Relaxed structures from a DFT study of Cl on O's site in amorphous Ga-Zn oxide (Ga:Zn = 2:1)

They can include metastable forms and reference structures, such as a clean host or a free molecule. Learned potentials proposed many of the starting structures, and made any amorphous part.

A periodic cell (ClGa48O95Zn24, charge -1), relaxed in HSE06:
168
Lattice="12.8389 0 0 0 12.8389 0 0 0 12.8389" pbc="T T T"
O 1.432 4.067 0.079
Zn 9.262 7.86 0.153
Zn 4.372 8.207 0.242
O 11.227 10.741 0.237
Ga 12.43 4.015 0.271
O 11.871 2.203 0.359
O 0.686 12.529 0.423
O 5.232 12.29 0.538
O 5.794 9.557 0.624
O 4.745 6.355 0.65
Ga 10.113 1.421 0.836
O 6.886 4.638 0.822
Zn 2.785 2.87 0.898
Zn 3.395 11.269 0.928
O 9.262 12.53 0.962
Ga 7.272 2.876 1.302
O 7.659 7.625 1.294
O 3.129 9.21 1.33
O 9.075 2.809 1.443
Ga 12.81 1.008 1.452
Ga 11.881 6.624 1.482
O 10.752 8.057 1.497
O 11.647 4.805 1.792
Ga 1.379 8.799 1.759
Ga 11.318 9.803 1.805
Ga 7.357 5.979 2.037
Ga 6.9 9.102 2.048
O 1.381 1.957 2.08
O 4.046 3.824 2.121
O 0.688 7.09 2.239
Ga 4.34 5.653 2.268
O 7.424 10.857 2.288
O 11.215 0.874 2.426
O 0.208 10.109 2.423
Zn 5.82 11.963 2.464
Zn 10.04 4.029 2.646
Ga 8.988 11.736 2.635
O 8.983 5.665 2.816
O 3.92 11.43 2.845
O 6.539 2.396 2.943
O 10.232 10.501 3.084
O 5.947 5.868 3.198
Zn 3.9 9.423 3.175
O 3.235 6.594 3.332
Ga 1.509 6.037 3.542
O 5.707 8.904 3.496
Ga 4.908 3.021 3.567
Ga 1.999 2.377 3.696
O 3.679 1.621 3.806
O 2.123 9.131 3.849
O 8.754 0.258 3.868
O 1.75 4.248 3.933
Ga 10.402 1.239 4.071
O 9.578 2.852 4.129
O 8.364 8.389 4.127
Ga 0.967 10.582 4.116
O 5.802 12.821 4.172
Ga 7.172 1.194 4.33
Ga 9.213 6.754 4.276
Ga 3.715 12.626 4.295
O 1.738 12.24 4.372
O 10.878 7.437 4.626
Zn 10.379 9.436 4.771
Zn 5.146 6.003 4.961
Ga 6.826 8.828 4.966
Cl 11.813 3.876 5.083
O 4.899 4.042 5.086
O 0.788 6.49 5.218
O 12.358 10.339 5.223
O 11.432 0.548 5.38
O 1.394 2.124 5.381
Zn 2.214 7.908 5.414
Zn 0.508 0.416 5.627
O 8.58 5.617 5.612
Zn 8.714 3.596 5.672
Ga 1.067 3.924 5.664
O 7.203 2.293 5.775
Ga 11.851 6.597 5.984
O 6.805 10.298 6.042
O 3.759 6.872 6.116
O 6.398 7.338 6.074
O 3.981 12.181 6.131
O 9.819 10.472 6.264
Zn 10.746 12.043 6.486
Zn 5.655 3.216 6.648
O 1.744 9.3 6.588
Ga 12.824 9.634 6.846
Ga 5.425 11.204 6.856
Ga 7.903 6.603 7.002
O 1.875 4.407 7.171
O 11.915 8.076 7.222
Zn 5.004 8.009 7.279
Zn 8.339 10.052 7.32
O 1.213 0.126 7.408
Ga 3.208 5.689 7.383
O 8.9 8.078 7.394
Ga 3.026 0.116 7.541
O 9.543 3.611 7.468
O 4.572 9.782 7.615
Ga 10.891 4.919 7.681
O 3.843 1.664 7.998
O 4.396 4.429 7.963
Zn 2.688 9.836 8.071
O 6.007 12.366 8.154
Ga 10.478 7.863 8.341
O 12.835 10.623 8.348
O 6.539 3.027 8.447
O 10.896 12.309 8.379
O 7.514 5.662 8.487
Zn 2.894 3.199 8.552
O 12.371 4.23 8.58
O 2.224 6.594 8.638
Ga 8.364 2.986 8.732
Zn 5.598 1.36 8.804
O 4.871 7.019 8.946
O 2.808 11.697 9.022
Zn 5.851 4.832 9.131
Ga 0.797 5.478 9.111
O 10.221 6.172 9.124
O 7.825 10.512 9.146
Ga 0.887 12.198 9.126
O 8.39 1.225 9.4
Ga 10.069 0.502 9.627
Zn 0.074 2.563 9.6
O 10.421 9.229 9.598
Ga 11.374 10.863 9.555
O 11.068 2.028 9.763
Ga 6.583 11.754 9.808
O 2.601 9.177 9.902
O 1.771 4.028 9.957
Ga 3.286 7.47 10.028
O 1.11 0.991 10.063
Ga 8.515 5.913 10.145
O 12.673 6.754 10.061
O 7.793 7.812 10.146
O 8.796 3.988 10.272
Ga 6.056 7.425 10.338
Ga 8.685 9.412 10.323
Ga 3.464 10.674 10.539
O 5.75 0.653 10.604
O 0.021 11.317 10.658
O 10.149 11.828 10.721
O 5.297 10.742 10.75
O 6.464 5.643 10.899
Ga 10.197 3.033 11.028
Ga 11.279 6.059 11.075
O 4.671 8.099 11.23
Zn 7.677 1.105 11.379
O 2.41 6.553 11.402
O 11.485 4.23 11.494
Ga 2.49 4.724 11.551
Zn 0.77 7.616 11.648
O 7.572 11.859 11.601
O 9.573 6.461 11.663
Zn 1.862 0.44 11.763
O 4.184 4.084 11.755
O 9.488 1.604 11.918
O 2.697 11.432 11.993
O 8.848 9.606 12.143
Ga 5.024 1.015 12.297
Ga 5.543 5.068 12.41
Ga 0.158 10.926 12.44
Ga 6.16 10.979 12.418
Ga 9.517 11.352 12.365
O 3.31 1.452 12.573
O 12.37 6.385 12.592
O 6.522 1.982 12.762
O 0.709 9.161 12.814
